Relaxed structures: GaAs/In0.9375Ga0.0625P on In0.875Ga0.125P(001)

Each layer is strained to the substrate's lattice, and an alloy is one quasirandom cell.

Bulk In0.9375Ga0.0625P, strained in its (001) plane (In0.9375Ga0.0625P), relaxed in r2SCAN+rVV10:
{"group": "Pmm2", "cell": {"a": 8.243, "b": 8.243, "c": 11.775}, "sites": [["Ga", "1d", 0.5, 0.5, 0.8124], ["In", "1a", 0, 0, 0.3125], ["In", "1a", 0, 0, 0.8125], ["In", "1b", 0, 0.5, 0.3119], ["In", "1b", 0, 0.5, 0.8126], ["In", "1c", 0.5, 0, 0.3131], ["In", "1c", 0.5, 0, 0.8125], ["In", "1d", 0.5, 0.5, 0.3125], ["In", "4i", 0.2523, 0.2526, 0.06], ["In", "4i", 0.2526, 0.2522, 0.5651], ["P", "2e", 0.25, 0, 0.9374], ["P", "2e", 0.2512, 0, 0.44], ["P", "2f", 0.25, 0.5, 0.4375], ["P", "2f", 0.2623, 0.5, 0.9297], ["P", "2g", 0, 0.25, 0.6877], ["P", "2g", 0, 0.2512, 0.1849], ["P", "2h", 0.5, 0.25, 0.1875], ["P", "2h", 0.5, 0.2622, 0.6952]]}

A superlattice of the two layers (24 As, 25 Ga, 23 In and 24 P atoms), relaxed in r2SCAN:
96
Lattice="8.2435 0 0 0 8.2435 0 0 0 34.128" pbc="T T T"
Ga 0.004 0.004 0.694
Ga 4.117 0.004 0.695
Ga 0.004 4.118 0.694
Ga 4.117 4.118 0.695
As 2.061 0.002 2.068
As 6.183 0.003 2.059
As 2.061 4.12 2.068
As 6.183 4.118 2.059
Ga 2.061 2.061 3.435
Ga 6.183 2.061 3.43
Ga 2.061 6.183 3.431
Ga 6.183 6.183 3.424
As 4.123 2.061 4.802
As 8.242 2.061 4.802
As 4.123 6.183 4.799
As 8.242 6.183 4.799
Ga -0.001 0 6.169
Ga 4.123 0 6.169
Ga -0.001 4.122 6.169
Ga 4.122 4.122 6.169
As 2.061 0 7.538
As 6.183 0 7.539
As 2.061 4.122 7.538
As 6.183 4.122 7.539
Ga 2.061 2.061 8.907
Ga 6.183 2.061 8.908
Ga 2.061 6.183 8.908
Ga 6.183 6.183 8.908
As 0 2.061 10.277
As 4.122 2.061 10.277
As 0 6.183 10.277
As 4.122 6.183 10.277
Ga -0.001 0 11.647
Ga 4.122 0 11.647
Ga -0.001 4.122 11.647
Ga 4.122 4.122 11.647
As 2.061 -0.001 13.015
As 2.061 4.122 13.015
As 6.183 4.123 13.017
As 6.183 8.242 13.017
Ga 2.061 2.061 14.386
Ga 6.183 2.061 14.388
Ga 2.061 6.183 14.387
Ga 6.183 6.183 14.391
As 0.002 2.061 15.741
As 4.12 2.061 15.741
As 0.003 6.183 15.747
As 4.119 6.183 15.747
In 0.003 0.004 17.343
In 4.118 0.004 17.343
In 0.003 4.118 17.343
In 4.118 4.118 17.343
P 2.061 0.013 18.836
P 6.183 0.005 18.819
P 2.061 4.109 18.836
P 6.183 4.116 18.819
In 2.061 2.061 20.349
In 6.183 2.061 20.312
In 2.061 6.183 20.301
In 6.183 6.183 20.293
P 4.143 2.061 21.822
P 8.222 2.061 21.822
P 4.125 6.183 21.773
P 8.24 6.183 21.773
In 4.146 4.144 23.282
In 8.219 4.144 23.282
In 4.146 8.221 23.282
In 8.219 8.221 23.282
P 2.061 -0.001 24.72
P 2.061 4.122 24.72
P 6.183 4.225 24.814
P 6.183 8.14 24.814
In 2.061 2.061 26.191
In 6.183 2.061 26.19
In 2.061 6.183 26.191
Ga 6.183 6.183 26.19
P 4.225 6.183 27.566
P 8.14 6.183 27.566
P 4.123 2.061 27.661
P 8.242 2.061 27.661
In 4.144 4.147 29.099
In 8.221 4.147 29.099
In 4.144 8.218 29.099
In 8.221 8.218 29.099
P 2.061 4.144 30.559
P 6.183 4.127 30.607
P 2.061 8.221 30.559
P 6.183 8.238 30.607
In 2.061 2.061 32.029
In 6.183 2.061 32.076
In 2.061 6.183 32.071
In 6.183 6.183 32.089
P 0.012 2.061 33.553
P 4.11 2.061 33.554
P 0.005 6.183 33.572
P 4.117 6.183 33.572
